Relaxed crystal structures

NiIn2S4 (Imma), relaxed in r2SCAN+rVV10:
{"group": "Imma", "cell": {"a": 7.498, "b": 7.391, "c": 10.448}, "sites": [["Ni", "4a", 0, 0, 0], ["In", "4d", 0.25, 0.25, 0.75], ["In", "4e", 0, 0.25, 0.3838], ["S", "8h", 0, 0.9911, 0.2319], ["S", "8i", 0.2147, 0.25, 0.996]]}

NiCr2S4 (I41/amd), relaxed in r2SCAN+rVV10:
{"group": "I4_1/amd", "origin": 2, "cell": {"a": 6.83, "c": 9.975}, "sites": [["Ni", "4b", 0, 0.25, 0.375], ["Cr", "8c", 0, 0, 0], ["S", "16h", 0, 0.9929, 0.239]]}

CsNiS2 (Immm), relaxed in r2SCAN+rVV10:
{"group": "Immm", "cell": {"a": 6.95, "b": 11.351, "c": 5.529}, "sites": [["Cs", "4g", 0, 0.3244, 0], ["Ni", "4i", 0, 0, 0.247], ["S", "4e", 0.2425, 0, 0], ["S", "4h", 0, 0.1467, 0.5]]}

MgNiS2 (R-3m), relaxed in r2SCAN+rVV10:
{"group": "R-3m", "cell": {"a": 3.561, "c": 17.304}, "sites": [["Ni", "3a", 0, 0, 0], ["Mg", "3b", 0, 0, 0.5], ["S", "6c", 0, 0, 0.2561]]}

Ni3Cr2S6 (R-3), relaxed in r2SCAN+rVV10:
{"group": "R-3", "cell": {"a": 5.938, "c": 16.424}, "sites": [["Ni", "3a", 0, 0, 0], ["Ni", "6c", 0, 0, 0.3483], ["Cr", "6c", 0, 0, 0.1637], ["S", "18f", 0.3419, 0.0158, 0.0816]]}

NiCr2S4 (P21/m), relaxed in r2SCAN+rVV10:
{"group": "P2_1/m", "cell": {"a": 5.93, "b": 3.439, "c": 10.89, "beta": 91.84}, "sites": [["Ni", "2e", 0.7265, 0.25, 0.024], ["Cr", "2e", 0.751, 0.25, 0.7613], ["Cr", "2e", 0.7722, 0.25, 0.4897], ["S", "2e", 0.0885, 0.25, 0.1185], ["S", "2e", 0.4048, 0.25, 0.382], ["S", "2e", 0.0837, 0.25, 0.6313], ["S", "2e", 0.4335, 0.25, 0.8732]]}

Ni2Ga2S5 (P-3m1), relaxed in r2SCAN+rVV10:
{"group": "P-3m1", "cell": {"a": 3.568, "c": 14.738}, "sites": [["Ni", "2d", "1/3", "2/3", 0.4048], ["Ga", "2d", "1/3", "2/3", 0.82], ["S", "1b", 0, 0, 0.5], ["S", "2d", "1/3", "2/3", 0.6708], ["S", "2d", "1/3", "2/3", 0.1087]]}

Ni2ZrS4 (C2/m), relaxed in r2SCAN+rVV10:
{"group": "I2/m", "cell": {"a": 6.061, "b": 3.547, "c": 11.377, "beta": 90.54}, "sites": [["Zr", "2a", 0, 0, 0], ["Ni", "4i", 0.9819, 0, 0.2626], ["S", "4i", 0.3301, 0, 0.3631], ["S", "4i", 0.3278, 0, 0.8654]]}

Ni2HfS4 (C2/m), relaxed in r2SCAN+rVV10:
{"group": "I2/m", "cell": {"a": 6.077, "b": 3.539, "c": 11.265, "beta": 90.72}, "sites": [["Hf", "2a", 0, 0, 0], ["Ni", "4i", 0.9802, 0, 0.2645], ["S", "4i", 0.3312, 0, 0.3645], ["S", "4i", 0.326, 0, 0.8677]]}
